Relaxed structures from a DFT study of an ordered monolayer of the alcohol C8H18O (R-OH → RO* + H*, R = octyl, H* on a surface anion) on bare Cu2O(111)

They can include metastable forms, forms that only their symmetry keeps from distorting, and reference structures, such as a clean host or a free molecule. Many lattices were held, and may come from another functional. Learned potentials proposed many of the starting structures, and made any amorphous part.

A slab (24 C, 32 Cu, 54 H and 19 O atoms), relaxed in rev-vdW-DF2 with the first 24 atoms held:
129
Lattice="0 10.3618 0 -5.9824 0 0 0 0 42" pbc="T T F"
O -2.482 1.739 1
O -5.474 6.92 1
Cu -1.04 2.603 1.627
Cu -4.031 7.784 1.627
Cu -2.604 0.077 1.687
Cu -3.858 2.662 1.716
Cu -5.595 5.258 1.687
Cu -0.867 7.843 1.716
O -5.477 3.472 2.111
O -2.486 8.653 2.111
Cu -2.011 4.684 2.224
Cu -5.002 9.865 2.224
O -0.15 0.395 3.472
O -3.141 5.576 3.472
Cu -5.933 3.676 3.914
Cu -2.941 8.857 3.914
Cu -4.649 1.229 4.211
Cu -1.657 1.218 4.158
Cu -4.649 6.399 4.158
Cu -1.658 6.41 4.211
Cu -3.211 3.872 4.253
Cu -0.219 9.053 4.253
O -3.14 2.11 4.836
O -0.149 7.291 4.836
O -0.236 3.843 5.777
O -3.227 9.016 5.772
Cu -0.227 2.124 6.536
Cu -4.725 4.699 6.532
Cu -1.719 4.708 6.54
Cu -3.221 7.3 6.543
Cu -4.71 9.885 6.525
Cu -1.738 9.88 6.523
Cu -3.196 2.162 6.667
Cu -0.22 7.229 6.682
O -0.235 0.38 7.248
O -3.227 5.564 7.266
O -3.242 2.247 8.503
O -0.256 7.226 8.536
Cu -4.676 8.2 8.814
Cu -3.251 0.426 8.874
Cu -1.677 3.155 8.938
Cu -1.792 8.197 8.895
Cu -4.793 3.145 8.982
Cu -0.272 0.704 9.084
Cu -0.255 5.467 9.137
Cu -3.303 5.594 9.138
O -3.246 9.095 9.578
O -0.252 3.801 9.937
H -0.252 2.263 10.841
O -0.305 1.261 10.966
O -3.466 5.687 11.049
H -3.43 8.604 11.021
H -2.382 1.386 11.247
H -3.415 6.643 11.437
H -3.22 3.733 11.614
H -5.443 9.078 11.627
C -1.498 0.946 11.749
H -1.735 4.723 11.721
H -1.606 10.213 11.707
C -2.823 4.719 11.919
H -5.548 7.315 11.889
O -3.612 8.114 11.908
C -5.021 8.239 12.21
C -1.387 1.441 13.18
H -1.17 2.527 13.181
H -5.252 5.383 13.302
H -3.527 1.675 13.409
C -3.11 4.997 13.385
H -4.827 3.698 13.632
H -2.819 6.04 13.615
H -1.367 8.785 13.643
H -0.538 0.943 13.683
C -5.194 8.46 13.702
H -2.92 0.077 13.843
C -2.695 1.156 13.926
C -4.543 4.744 13.862
H -2.423 4.357 13.97
H -0.885 7.136 14.03
H -4.888 9.492 13.953
H -4.487 7.793 14.228
C -0.625 8.196 14.213
C -2.687 1.557 15.402
C -4.671 4.999 15.368
H -0.835 5.281 15.423
H -2.459 2.636 15.496
H -4.833 1.778 15.562
H -4.408 6.054 15.579
C -0.742 8.506 15.705
H -0.31 3.633 15.799
H -2.893 8.722 15.768
H -1.868 1.027 15.925
H -3.912 4.392 15.898
H -0.517 9.578 15.871
H -4.236 0.176 16.007
C -0.063 4.7 15.964
C -4.016 1.256 16.099
H -2.316 7.101 16.169
H -5.937 7.948 16.25
C -2.101 8.177 16.316
C -0.153 5.019 17.459
H -2.303 5.21 17.505
C -4.055 1.648 17.576
H -5.921 6.093 17.616
H -0.219 1.845 17.695
H -3.846 2.73 17.676
C -2.188 8.512 17.805
H -1.712 3.602 17.931
H -4.338 8.673 17.869
H -1.993 9.593 17.948
H -5.341 4.471 18.002
H -3.239 1.131 18.118
C -1.513 4.681 18.07
H -5.601 0.251 18.16
C -5.392 1.333 18.249
H -3.724 7.073 18.296
H -1.378 7.987 18.348
C -3.537 8.155 18.429
C -1.622 5.033 19.553
C -5.435 1.745 19.72
H -1.431 6.105 19.721
H -5.225 2.821 19.835
C -3.632 8.515 19.911
H -2.624 4.806 19.951
H -3.441 9.589 20.069
H -0.437 1.544 20.171
H -0.889 4.469 20.152
H -4.68 1.199 20.307
H -4.628 8.287 20.323
H -2.889 7.957 20.504

A slab (24 C, 32 Cu, 54 H and 19 O atoms), relaxed in rev-vdW-DF2 with the first 24 atoms held:
129
Lattice="0 10.3618 0 -5.9824 0 0 0 0 42" pbc="T T F"
O -2.482 1.739 1
O -5.474 6.92 1
Cu -1.04 2.603 1.627
Cu -4.031 7.784 1.627
Cu -2.604 0.077 1.687
Cu -3.858 2.662 1.716
Cu -5.595 5.258 1.687
Cu -0.867 7.843 1.716
O -5.477 3.472 2.111
O -2.486 8.653 2.111
Cu -2.011 4.684 2.224
Cu -5.002 9.865 2.224
O -0.15 0.395 3.472
O -3.141 5.576 3.472
Cu -5.933 3.676 3.914
Cu -2.941 8.857 3.914
Cu -4.649 1.229 4.211
Cu -1.657 1.218 4.158
Cu -4.649 6.399 4.158
Cu -1.658 6.41 4.211
Cu -3.211 3.872 4.253
Cu -0.219 9.053 4.253
O -3.14 2.11 4.836
O -0.149 7.291 4.836
O -0.247 3.83 5.774
O -3.217 9.031 5.78
Cu -4.741 4.695 6.524
Cu -1.731 4.703 6.519
Cu -3.218 7.307 6.529
Cu -4.703 9.899 6.537
Cu -0.232 2.117 6.551
Cu -1.727 9.886 6.551
Cu -3.205 2.07 6.682
Cu -0.182 7.336 6.666
O -3.236 5.562 7.239
O -0.224 0.387 7.286
O -3.272 2.078 8.534
O -0.202 7.412 8.502
Cu -4.818 3.038 8.904
Cu -1.743 3.054 8.9
Cu -0.232 5.601 8.906
Cu -4.64 8.335 8.947
Cu -1.737 8.342 8.954
Cu -3.227 0.302 9.086
Cu -3.227 5.845 9.083
Cu -0.127 0.446 9.162
O -0.29 3.916 9.626
O -3.189 8.995 9.886
H -3.226 7.473 10.76
O -3.225 6.476 10.938
O -0.108 0.622 11.078
H -0.386 3.476 11.098
H -1.157 6.245 11.241
H -0.171 1.56 11.483
H -5.438 9.1 11.576
C -2.1 6.173 11.819
O -0.313 3.071 12.041
H -3.353 10.179 11.969
H -2.229 5.123 12.127
C -5.519 10.084 12.063
H -4.218 3.356 12.19
H -5.216 4.806 12.427
H -4.136 1.312 12.473
C -4.17 0.216 12.594
C -5.165 3.723 12.646
H -2.02 8.164 12.624
H -0.268 10.005 12.888
C -2.076 7.124 13
H -5.93 6.929 13.347
H -3.023 7.033 13.564
C -0.89 6.836 13.923
H -1.81 0.244 14.148
C -5.149 3.488 14.145
C -3.947 10.255 14.074
H -3.851 9.163 14.226
H -0.944 5.785 14.262
H -2.784 1.682 14.404
H -5.086 2.405 14.354
H -3.031 3.895 14.356
H -4.843 0.201 14.65
H -0.128 3.826 14.575
H -4.071 5.306 14.581
C -2.725 0.606 14.652
C -3.987 4.226 14.809
H -0.726 8.802 14.816
C -0.829 7.752 15.145
H -4.712 7.419 15.543
H -1.79 7.694 15.691
C -5.67 7.405 16.099
C -2.579 0.451 16.165
H -0.458 0.872 16.267
C -3.921 4.043 16.323
H -1.481 2.293 16.444
H -2.481 9.743 16.428
H -1.821 4.531 16.516
H -5.802 6.366 16.457
H -3.807 2.971 16.566
H -3.512 0.795 16.654
C -1.395 1.23 16.737
H -2.908 5.911 16.7
H -4.885 4.35 16.773
H -5.385 9.375 16.943
C -2.787 4.843 16.963
C -5.566 8.344 17.299
H -3.499 7.924 17.75
H -0.556 8.366 17.828
C -1.269 1.135 18.258
C -4.469 7.944 18.283
H -5.118 1.574 18.374
H -0.174 3.002 18.54
C -2.709 4.705 18.482
H -1.171 0.076 18.554
H -0.635 5.289 18.649
H -4.653 6.909 18.621
H -2.208 1.491 18.722
C -0.086 1.935 18.802
H -2.549 3.645 18.751
H -1.778 6.621 18.838
H -3.684 4.981 18.928
C -1.606 5.562 19.105
H -4.127 9.898 19.192
C -4.364 8.866 19.495
H -0.008 1.862 19.899
H -5.313 8.892 20.056
H -3.576 8.533 20.189
C -1.517 5.422 20.624
H -1.312 4.378 20.913
H -0.716 6.05 21.044
H -2.464 5.72 21.103

A slab (24 C, 32 Cu, 54 H and 19 O atoms), relaxed in rev-vdW-DF2 with the first 24 atoms held:
129
Lattice="0 10.3618 0 -5.9824 0 0 0 0 42" pbc="T T F"
O -2.482 1.739 1
O -5.474 6.92 1
Cu -1.04 2.603 1.627
Cu -4.031 7.784 1.627
Cu -2.604 0.077 1.687
Cu -3.858 2.662 1.716
Cu -5.595 5.258 1.687
Cu -0.867 7.843 1.716
O -5.477 3.472 2.111
O -2.486 8.653 2.111
Cu -2.011 4.684 2.224
Cu -5.002 9.865 2.224
O -0.15 0.395 3.472
O -3.141 5.576 3.472
Cu -5.933 3.676 3.914
Cu -2.941 8.857 3.914
Cu -4.649 1.229 4.211
Cu -1.657 1.218 4.158
Cu -4.649 6.399 4.158
Cu -1.658 6.41 4.211
Cu -3.211 3.872 4.253
Cu -0.219 9.053 4.253
O -3.14 2.11 4.836
O -0.149 7.291 4.836
O -0.237 3.846 5.772
O -3.227 9.015 5.773
Cu -0.231 2.141 6.549
Cu -4.73 4.693 6.53
Cu -1.721 4.695 6.53
Cu -3.222 7.296 6.543
Cu -4.711 9.897 6.512
Cu -1.737 9.884 6.519
Cu -3.214 2.105 6.687
Cu -0.189 7.279 6.671
O -0.237 0.399 7.23
O -3.226 5.545 7.246
O -3.266 2.133 8.54
O -0.214 7.342 8.509
Cu -4.64 8.336 8.815
Cu -1.723 3.106 8.922
Cu -1.767 8.307 8.853
Cu -4.804 3.062 9.014
Cu -0.273 5.563 9.035
Cu -3.22 0.348 9.079
Cu -0.126 0.293 9.09
Cu -3.211 5.829 9.089
O -0.276 3.891 9.791
O -3.202 9.009 9.8
H -3.291 7.618 10.651
O -3.388 6.62 10.849
O -5.934 0.307 11.007
H -0.66 3.2 11.139
H -0.123 8.634 11.263
H -0.392 1.174 11.356
O -1.045 2.495 11.782
C -0.395 9.551 11.815
H -1.5 9.583 11.888
H -1.902 5.702 11.994
C -2.836 6.276 12.142
H -3.945 4.469 12.574
H -2.583 7.223 12.649
H -4.843 5.979 12.819
C -3.856 5.501 12.963
H -4.662 9.304 13.117
C -0.896 2.801 13.167
C -5.734 9.566 13.2
H -0.975 3.893 13.325
H -5.871 2.493 13.524
H -5.773 0.231 13.609
H -1.993 1.009 13.576
H -2.962 2.478 13.68
H -0.391 7.575 13.792
C -1.974 2.054 13.938
H -1.566 8.855 14.116
C -0.484 8.618 14.155
C -3.499 5.505 14.452
H -2.492 5.07 14.604
H -3.427 6.556 14.797
H -4.54 3.698 15.032
H -5.523 5.164 15.131
C -4.508 4.764 15.327
C -1.757 2.064 15.448
C -0.039 8.685 15.619
H -0.74 1.684 15.675
H -4.969 8.353 15.717
H -2.75 0.18 15.823
H -1.78 3.103 15.829
H -3.804 1.591 15.978
H -0.06 9.739 15.959
C -2.784 1.221 16.203
H -0.897 6.783 16.203
H -1.996 8.158 16.358
C -0.945 7.843 16.523
C -4.207 4.869 16.822
H -3.186 4.488 17.02
H -4.194 5.936 17.117
H -5.22 3.045 17.399
H -0.246 4.493 17.491
C -2.564 1.22 17.714
C -5.207 4.113 17.694
H -1.541 0.851 17.932
C -0.637 7.934 18.017
H -2.594 2.261 18.089
H -3.538 9.692 18.114
H -5.587 7.58 18.211
H -4.603 0.734 18.256
H -0.657 8.994 18.335
C -3.579 0.375 18.481
H -1.602 6.072 18.545
H -2.65 7.486 18.663
C -1.622 7.129 18.87
C -4.92 4.218 19.192
H -3.907 3.821 19.396
H -4.891 5.285 19.483
H -5.98 2.405 19.782
H -0.978 3.884 19.889
C -3.357 0.39 19.994
C -5.948 3.475 20.045
H -2.325 0.056 20.21
H -3.419 1.432 20.359
C -1.348 7.211 20.371
H -4.288 8.827 20.423
H -0.342 6.833 20.614
H -5.389 10.216 20.577
H -1.405 8.252 20.73
C -4.353 9.878 20.752
H -2.076 6.619 20.947
H -5.719 3.55 21.12
H -4.173 9.901 21.838

A slab (32 Cu and 16 O atoms), relaxed in rev-vdW-DF2 with the first 24 atoms held:
48
Lattice="0 10.3618 0 -5.9824 0 0 0 0 42" pbc="T T F"
O -2.482 1.739 1
O -5.474 6.92 1
Cu -1.04 2.603 1.627
Cu -4.031 7.784 1.627
Cu -2.604 0.077 1.687
Cu -3.858 2.662 1.716
Cu -5.595 5.258 1.687
Cu -0.867 7.843 1.716
O -5.477 3.472 2.111
O -2.486 8.653 2.111
Cu -2.011 4.684 2.224
Cu -5.002 9.865 2.224
O -0.15 0.395 3.472
O -3.141 5.576 3.472
Cu -5.933 3.676 3.914
Cu -2.941 8.857 3.914
Cu -4.649 1.229 4.211
Cu -1.657 1.218 4.158
Cu -4.649 6.399 4.158
Cu -1.658 6.41 4.211
Cu -3.211 3.872 4.253
Cu -0.219 9.053 4.253
O -3.14 2.11 4.836
O -0.149 7.291 4.836
O -0.293 3.884 5.744
O -3.313 9.058 5.746
Cu -4.72 4.741 6.349
Cu -0.266 2.119 6.361
Cu -1.79 9.909 6.42
Cu -1.784 4.735 6.484
Cu -3.293 7.333 6.463
Cu -4.793 9.932 6.486
Cu -3.457 2.244 6.692
Cu -0.4 7.381 6.687
O -0.317 0.423 7.172
O -3.268 5.613 7.193
Cu -1.438 1.269 8.468
O -4.018 2.512 8.492
O -0.792 7.596 8.516
Cu -4.546 5.926 8.581
Cu -2.323 8.561 8.947
Cu -3.819 0.723 8.984
Cu -5.582 3.397 9.027
Cu -5.167 8.415 8.973
Cu -2.481 3.353 9.11
Cu -0.899 5.851 9.124
O -3.78 9.39 9.637
O -1.042 4.187 9.835

A slab (8 C, 16 Cu, 18 H and 9 O atoms), relaxed in rev-vdW-DF2 with the first 12 atoms held:
51
Lattice="2.9912 -5.1809 0 2.9912 5.1809 0 0 0 42" pbc="T T F"
O 3.5 1.739 1
Cu 1.951 -2.578 1.627
Cu 3.378 0.077 1.687
Cu 2.124 2.662 1.716
O 3.496 -1.709 2.111
Cu 0.98 -0.497 2.224
O 2.842 -4.786 3.472
Cu 3.041 -1.505 3.914
Cu 1.334 1.229 4.211
Cu 4.325 1.218 4.158
Cu 2.772 3.872 4.253
O 2.842 2.11 4.836
O 2.768 -1.357 5.776
Cu 2.776 -3.067 6.538
Cu 1.288 -0.496 6.531
Cu 4.266 -0.502 6.522
Cu 2.793 2.081 6.683
O 2.78 -4.805 7.233
O 2.728 2.043 8.531
Cu 4.11 -2.297 8.94
Cu 2.654 0.219 8.919
Cu 5.488 0.248 9.069
Cu 4.287 2.93 9.064
O 2.75 -1.401 9.82
H 4.12 -0.653 10.794
O 4.915 -0.047 10.905
H 1.475 0.703 11.222
H 3.329 3.696 11.528
C 2.863 4.629 11.9
C 0.917 0.513 12.161
H 3.399 -3.723 12.427
H 3.555 1.375 12.749
H 5.277 -0.776 12.814
H 2.413 -0.829 12.961
C 1.884 0.095 13.268
C 2.905 1.178 13.624
H 2.369 2.125 13.83
H 1.309 -0.169 14.176
H 2.452 -3.106 14.346
H 4.268 -0.155 14.652
C 3.756 0.809 14.84
C 4.793 1.866 15.218
H 4.278 2.821 15.444
H 3.09 0.626 15.706
H 4.402 -2.485 15.915
H 3.164 -4.681 16.192
C 2.669 -3.715 16.412
C 3.723 -2.665 16.765
H 3.252 -1.701 17.019
H 5.01 1.281 17.287
H 1.346 2.205 17.625

A slab (8 C, 16 Cu, 18 H and 9 O atoms), relaxed in rev-vdW-DF2 with the first 12 atoms held:
51
Lattice="2.9912 -5.1809 0 2.9912 5.1809 0 0 0 42" pbc="T T F"
O 3.5 1.739 1
Cu 1.951 -2.578 1.627
Cu 3.378 0.077 1.687
Cu 2.124 2.662 1.716
O 3.496 -1.709 2.111
Cu 0.98 -0.497 2.224
O 2.842 -4.786 3.472
Cu 3.041 -1.505 3.914
Cu 1.334 1.229 4.211
Cu 4.325 1.218 4.158
Cu 2.772 3.872 4.253
O 2.842 2.11 4.836
O 2.761 -1.349 5.773
Cu 2.766 -3.059 6.535
Cu 1.281 -0.49 6.529
Cu 4.254 -0.489 6.521
Cu 2.781 2.094 6.681
O 2.771 -4.797 7.228
O 2.709 2.082 8.527
Cu 4.094 -2.257 8.946
Cu 2.625 0.249 8.896
Cu 1.282 -2.186 9.019
Cu 5.49 0.289 9.067
O 2.732 -1.361 9.818
H 4.081 -0.506 10.814
O 4.951 -0.015 10.908
H 3.01 1.918 11.258
H 2.487 -3.307 11.558
C 4.864 1.035 11.922
C 3.433 1.474 12.178
H 2.814 0.586 12.419
H 5.32 0.63 12.844
H 4.414 -1.857 12.859
H 3.915 3.399 13.039
C 3.362 2.482 13.327
C 1.931 2.851 13.721
H 1.362 1.925 13.937
H 3.885 2.069 14.212
H 2.942 -0.517 14.464
H 5.462 -0.496 14.738
C 4.861 -1.405 14.937
C 3.441 -0.996 15.33
H 2.847 -1.903 15.555
H 2.358 3.279 15.797
H 1.46 0.859 16.067
H 3.991 0.853 16.306
C 3.39 -0.049 16.53
C 1.967 0.359 16.91
H 1.362 -0.522 17.181
H 3.882 -0.533 17.395
H 1.955 1.051 17.766

A slab (8 C, 16 Cu, 18 H and 9 O atoms), relaxed in rev-vdW-DF2 with the first 12 atoms held:
51
Lattice="2.9912 -5.1809 0 2.9912 5.1809 0 0 0 42" pbc="T T F"
O 3.5 1.739 1
Cu 1.951 -2.578 1.627
Cu 3.378 0.077 1.687
Cu 2.124 2.662 1.716
O 3.496 -1.709 2.111
Cu 0.98 -0.497 2.224
O 2.842 -4.786 3.472
Cu 3.041 -1.505 3.914
Cu 1.334 1.229 4.211
Cu 4.325 1.218 4.158
Cu 2.772 3.872 4.253
O 2.842 2.11 4.836
O 2.772 -1.354 5.777
Cu 2.789 -3.068 6.545
Cu 1.287 -0.483 6.529
Cu 4.269 -0.505 6.542
Cu 2.828 2.094 6.675
O 2.773 -4.803 7.265
O 2.831 2.08 8.517
Cu 1.451 -2.275 8.925
Cu 2.913 0.249 8.863
Cu 4.259 -2.177 8.969
Cu 3.057 -4.876 9.116
O 2.81 -1.363 9.772
H 1.479 -0.604 10.733
O 0.708 0.007 10.956
H 1.712 1.858 11.029
C 1.271 1.121 11.728
H 3.003 -0.07 12.149
H 3.408 -3.58 12.23
H 3.659 2.305 12.449
C 2.328 0.619 12.695
C 3.162 1.763 13.278
H 1.855 0.033 13.504
H 4.854 0.513 13.776
H 2.502 2.5 13.774
H 2.62 -2.279 14.027
C 4.212 1.268 14.274
C 2.096 -2.801 14.851
H 3.706 0.733 15.101
H 1.451 -2.038 15.33
H 0.768 1.105 15.396
H 4.529 -1.682 15.591
C 3.124 -3.301 15.868
C 4.014 -2.19 16.428
H 2.599 -3.807 16.702
H 3.378 -1.42 16.903
H 2.712 1.724 16.978
C 2.056 2.484 17.434
H 2.697 3.3 17.803
H 1.567 2.02 18.305
